Relaxed structures: I4/mmm Pr2O2Te(102) on P-4m2 Si3Ge(110) [diamond structure (100)]

2 cells of Pr2O2Te(102) on 4 of Si3Ge(110), with [010] along [1-1-1]; the film is strained by +1.2% and −4.9% in the plane and +1.3% along its normal. The learned potential PET-MAD placed the film on the substrate, for up to three pairs of terminations. DFT then relaxed up to 6 Å on each side of the interface, with the rest of the substrate held and the rest of the film rigid, and the same atoms of each slab alone.

The interface (36 Ge, 16 H, 44 O, 44 Pr, 108 Si and 22 Te atoms), relaxed in r2SCAN+rVV10:
270
Lattice="5.4703 5.496 0 -10.9406 10.9919 0 0 0 60.48" pbc="T T F"
H -0.571 2.248 7.65
H -6.041 7.744 7.65
H -0.571 7.744 7.65
H -6.041 13.24 7.65
H -2.29 6.045 7.655
H 3.181 6.045 7.655
H -7.76 11.541 7.655
H -2.29 11.541 7.655
Si -1.432 6.9 8.522
Si 4.038 6.9 8.522
Si -6.902 12.396 8.522
Si -1.432 12.396 8.522
H -4.695 4.768 8.901
H 0.775 4.767 8.901
H -10.165 10.264 8.901
H -4.695 10.264 8.901
H -3.507 3.562 9.036
H 1.963 3.562 9.036
H -8.977 9.058 9.036
H -3.507 9.058 9.036
Ge -0.071 0.074 9.884
Si -2.695 2.713 9.942
Ge -5.541 5.57 9.884
Ge -0.071 5.57 9.884
Si -8.165 8.209 9.942
Si -2.695 8.209 9.942
Ge -5.541 11.066 9.884
Si -8.165 13.705 9.942
Si 1.348 1.402 11.256
Si -1.345 4.102 11.256
Si -4.122 6.898 11.256
Si 1.348 6.898 11.256
Si -6.815 9.598 11.256
Si -1.345 9.598 11.256
Si -4.122 12.394 11.256
Si -6.815 15.094 11.256
Si 0.007 2.755 12.636
Ge -2.741 5.493 12.62
Ge 2.729 5.493 12.62
Si -5.463 8.251 12.636
Si 0.007 8.251 12.636
Ge -8.211 10.989 12.62
Ge -2.741 10.989 12.62
Si -5.463 13.747 12.636
Si -1.372 1.408 13.991
Si 1.374 4.09 14.001
Si -6.842 6.904 13.991
Si -1.372 6.904 13.991
Si -4.097 9.586 14.001
Si 1.374 9.586 14.001
Si -6.842 12.4 13.991
Si -4.097 15.082 14.001
Ge 0 0 15.364
Si -2.735 2.748 15.364
Si 2.735 2.748 15.364
Ge -5.47 5.496 15.364
Ge 0 5.496 15.364
Si -8.205 8.244 15.364
Si -2.735 8.244 15.364
Ge -5.47 10.992 15.364
Si 1.368 1.401 16.732
Si -1.368 4.095 16.732
Si -4.103 6.897 16.732
Si 1.368 6.897 16.732
Si -6.838 9.591 16.732
Si -1.368 9.591 16.732
Si -4.103 12.393 16.732
Si -6.838 15.087 16.732
Si 0 2.748 18.099
Ge -2.735 5.496 18.099
Ge 2.735 5.496 18.099
Si -5.47 8.244 18.099
Si 0 8.244 18.099
Ge -8.205 10.992 18.099
Ge -2.735 10.992 18.099
Si -5.47 13.74 18.099
Si -1.368 1.401 19.467
Si 1.368 4.095 19.467
Si -6.838 6.897 19.467
Si -1.368 6.897 19.467
Si -4.103 9.591 19.467
Si 1.368 9.591 19.467
Si -6.838 12.393 19.467
Si -4.103 15.087 19.467
Ge 0 0 20.834
Si -2.735 2.748 20.834
Si 2.735 2.748 20.834
Ge -5.47 5.496 20.834
Ge 0 5.496 20.834
Si -8.205 8.244 20.834
Si -2.735 8.244 20.834
Ge -5.47 10.992 20.834
Si 1.368 1.401 22.202
Si -1.368 4.095 22.202
Si -4.103 6.897 22.202
Si 1.368 6.897 22.202
Si -6.838 9.591 22.202
Si -1.368 9.591 22.202
Si -4.103 12.393 22.202
Si -6.838 15.087 22.202
Si 0 2.748 23.57
Ge -2.735 5.496 23.57
Ge 2.735 5.496 23.57
Si -5.47 8.244 23.57
Si 0 8.244 23.57
Ge -8.205 10.992 23.57
Ge -2.735 10.992 23.57
Si -5.47 13.74 23.57
Si -1.368 1.401 24.937
Si 1.368 4.095 24.937
Si -6.838 6.897 24.937
Si -1.368 6.897 24.937
Si -4.103 9.591 24.937
Si 1.368 9.591 24.937
Si -6.838 12.393 24.937
Si -4.103 15.087 24.937
Ge 0 0 26.305
Si -2.735 2.748 26.305
Si 2.735 2.748 26.305
Ge -5.47 5.496 26.305
Ge 0 5.496 26.305
Si -8.205 8.244 26.305
Si -2.735 8.244 26.305
Ge -5.47 10.992 26.305
Si -4.127 6.93 27.619
Si -1.345 4.069 27.696
Si 4.052 4.139 27.726
Si 1.41 6.857 27.703
Si -6.861 9.61 27.667
Si -1.355 9.576 27.667
Si -9.556 12.379 27.673
Si -4.114 12.405 27.69
Ge -2.763 5.54 28.942
Si 0.028 8.217 29.011
Si -5.472 8.253 28.983
Ge -2.719 10.973 29.016
Si -5.509 13.762 29.049
Si 0.032 2.704 29.086
Ge -8.211 10.979 29.075
Ge 2.711 5.514 29.25
Si -4.112 4.141 30.342
Si -6.829 6.924 30.364
Si -1.361 6.863 30.358
Si -4.142 9.602 30.373
Si -4.186 15.131 30.443
Si -6.869 12.424 30.454
Si -1.271 1.423 30.613
Si 1.343 3.98 30.603
Si -2.331 3.315 31.617
Ge -0.483 5.112 31.736
Si -2.685 8.252 31.659
Si -0.054 10.931 31.652
Si -2.916 13.578 31.727
Ge -5.119 11.33 31.787
Si -8.365 13.445 32.016
Ge -10.61 11.196 32.066
Si -7.043 9.931 32.353
Si 3.861 4.339 32.696
Ge -3.738 6.452 33.069
Si -2.076 4.668 33.554
Pr -4.127 9.658 34.177
Pr -1.49 12.348 34.163
O 3.419 4.766 34.254
O -4.606 7.318 34.484
O -2.1 10.309 34.732
O 0.765 1.936 34.888
Te -7.521 10.268 34.885
Te -4.753 12.983 35.013
Pr -8.109 13.574 35.346
Pr -5.343 16.356 35.365
Pr -0.71 3.421 35.937
Pr 1.852 6.336 35.919
O 1.478 4.143 36.449
O 4.04 6.726 36.452
O -6.768 6.854 36.469
O -4.134 9.489 36.474
Te -1.341 6.785 36.619
Te 1.398 9.539 36.625
Pr -1.922 10.132 37.048
Pr -4.634 7.352 37.166
Pr -5.542 11.018 37.667
Pr -2.822 13.751 37.669
O 1.945 6.246 38.219
Te -8.94 11.682 38.184
O -0.715 3.425 38.266
O -6.132 8.855 38.309
O -3.382 11.587 38.291
Te -6.247 14.487 38.295
Pr 1.388 4.107 38.909
Pr 4.081 6.815 38.911
Pr -2.229 4.938 39.385
Pr 0.47 7.721 39.392
Te -2.851 8.309 40.034
O -5.617 11.085 40.017
Te -0.116 11.057 40.034
O -2.881 13.833 40.017
O -0.086 5.543 40.055
O 2.649 8.291 40.055
Pr -6.218 8.918 40.665
Pr -3.483 11.666 40.665
Pr -7.1 12.609 41.148
Pr -4.365 15.357 41.148
Te 0.476 2.218 41.782
O -2.289 4.994 41.765
Te 3.211 4.966 41.782
O 0.446 7.742 41.765
O -7.699 10.444 41.803
O -4.964 13.192 41.803
Pr -0.156 5.575 42.412
Pr 2.579 8.323 42.412
Pr -3.773 6.518 42.896
Pr -1.038 9.266 42.896
Te -4.402 9.867 43.53
O -7.167 12.643 43.513
Te -1.667 12.615 43.53
O -4.432 15.39 43.513
O -1.636 7.101 43.55
O 1.099 9.849 43.55
Pr -7.769 10.476 44.16
Pr -5.034 13.224 44.16
Pr 2.29 3.175 44.644
Pr 5.025 5.923 44.644
Te -1.075 3.776 45.278
Te 1.661 6.524 45.278
O -3.84 6.551 45.261
O -1.104 9.299 45.261
O -9.25 12.002 45.298
O -6.514 14.75 45.298
Pr -1.706 7.133 45.908
Pr 1.029 9.881 45.908
Pr -5.324 8.076 46.392
Pr -2.588 10.824 46.392
O 2.223 3.208 47.009
O 4.958 5.956 47.009
O -3.187 8.659 47.046
Te -5.952 11.425 47.025
O -0.452 11.407 47.046
Te -3.217 14.173 47.025
Pr -9.286 12.036 47.686
Pr -6.551 14.784 47.686
Pr 0.749 4.688 48.092
Pr 3.484 7.436 48.092
O 0.144 2.552 48.797
Te -2.589 5.296 48.814
O 2.88 5.3 48.797
Te 0.146 8.044 48.814
O -5.38 8.111 48.79
O -2.645 10.859 48.79
Pr -3.202 8.677 49.414
Pr -0.467 11.425 49.414
Pr -6.879 9.606 50.001
Pr -4.144 12.354 50.001
O 0.753 4.687 50.507
O 3.488 7.435 50.507
O -4.701 10.172 50.59
O -1.965 12.92 50.59
Te -7.472 12.956 50.553
Te -4.736 15.704 50.553
Pr 0.162 2.539 51.112
Pr 2.897 5.287 51.112
Pr -0.695 6.137 51.686
Pr 2.04 8.885 51.686
O -1.318 4.016 52.286
Te -4.043 6.763 52.331
O 1.417 6.764 52.286
Te -1.308 9.511 52.331
O -6.66 9.386 52.454
O -3.925 12.134 52.454
Pr -4.551 10.018 52.828
Pr -1.816 12.766 52.828

The strained slab of I4/mmm Pr2O2Te(102) alone (44 O, 44 Pr and 22 Te atoms), relaxed in r2SCAN+rVV10:
110
Lattice="5.4703 5.496 0 -10.9406 10.9919 0 0 0 32" pbc="T T F"
Pr -4.168 9.657 6.748
Pr -1.433 12.405 6.748
O -4.754 7.505 7.062
O -2.019 10.253 7.062
O 0.824 1.904 7.227
O 3.559 4.652 7.227
Te -7.39 10.142 7.272
Te -4.655 12.89 7.271
Pr -7.998 13.522 7.87
Pr -5.263 16.27 7.87
Pr -0.617 3.344 8.478
Pr 2.118 6.092 8.478
Te -1.18 6.654 9.01
Te 1.556 9.402 9.01
O -3.984 9.472 8.958
O -1.249 12.22 8.958
O 1.528 3.944 9.066
O 4.263 6.692 9.066
Pr -4.532 7.282 9.485
Pr -1.797 10.03 9.485
Pr -5.457 10.941 10.142
Pr -2.722 13.689 10.142
Te -8.826 11.597 10.731
Te -6.091 14.344 10.73
O -0.608 3.339 10.771
O 2.127 6.087 10.771
O -6.012 8.757 10.751
O -3.277 11.505 10.751
Pr 1.51 3.964 11.455
Pr 4.245 6.712 11.455
Pr -2.122 4.852 11.853
Pr 0.614 7.6 11.853
O 0.038 5.442 12.523
Te -2.728 8.208 12.502
O 2.773 8.19 12.523
O -5.493 10.983 12.486
Te 0.007 10.956 12.502
O -2.758 13.731 12.486
Pr -6.095 8.816 13.133
Pr -3.36 11.564 13.133
Pr -9.712 9.76 13.617
Pr -6.977 12.507 13.617
O -2.166 4.892 14.233
O 0.57 7.64 14.233
Te 0.6 2.117 14.25
Te 3.335 4.865 14.25
O -7.576 10.342 14.271
O -4.84 13.09 14.271
Pr -0.032 5.473 14.881
Pr 2.703 8.221 14.881
Pr -3.65 6.416 15.365
Pr -0.914 9.164 15.365
O -1.513 6.999 16.019
O 1.222 9.747 16.019
Te -4.279 9.765 15.998
O -7.043 12.541 15.981
Te -1.543 12.513 15.998
O -4.308 15.289 15.981
Pr -7.645 10.374 16.629
Pr -4.91 13.122 16.629
Pr -0.322 0.325 17.112
Pr 2.413 3.073 17.112
Te -0.951 3.674 17.746
O -3.716 6.45 17.729
Te 1.784 6.422 17.746
O -0.981 9.198 17.729
O -9.126 11.9 17.767
O -6.391 14.648 17.767
Pr -1.583 7.031 18.377
Pr 1.152 9.779 18.377
Pr -5.2 7.974 18.86
Pr -2.465 10.722 18.86
O 2.347 3.107 19.477
O 5.082 5.855 19.477
O -3.063 8.557 19.515
Te -5.829 11.323 19.494
O -0.328 11.305 19.515
Te -3.094 14.071 19.494
Pr -9.163 11.934 20.154
Pr -6.428 14.682 20.154
Pr 0.872 4.586 20.56
Pr 3.608 7.334 20.56
O 0.268 2.45 21.266
Te -2.466 5.194 21.282
O 3.003 5.198 21.266
Te 0.27 7.942 21.282
O -5.256 8.01 21.259
O -2.521 10.758 21.259
Pr -3.078 8.575 21.882
Pr -0.343 11.323 21.882
Pr -6.756 9.504 22.469
Pr -4.021 12.252 22.469
O 0.876 4.586 22.975
O 3.611 7.334 22.975
Te -7.348 12.854 23.022
Te -4.613 15.602 23.022
O -4.577 10.07 23.059
O -1.842 12.818 23.059
Pr 0.286 2.437 23.58
Pr 3.021 5.185 23.58
Pr -0.572 6.035 24.154
Pr 2.163 8.783 24.154
O -1.195 3.914 24.755
Te -3.92 6.661 24.8
O 1.54 6.662 24.755
Te -1.185 9.409 24.8
O -6.537 9.284 24.922
O -3.801 12.033 24.922
Pr -4.428 9.917 25.297
Pr -1.692 12.665 25.297
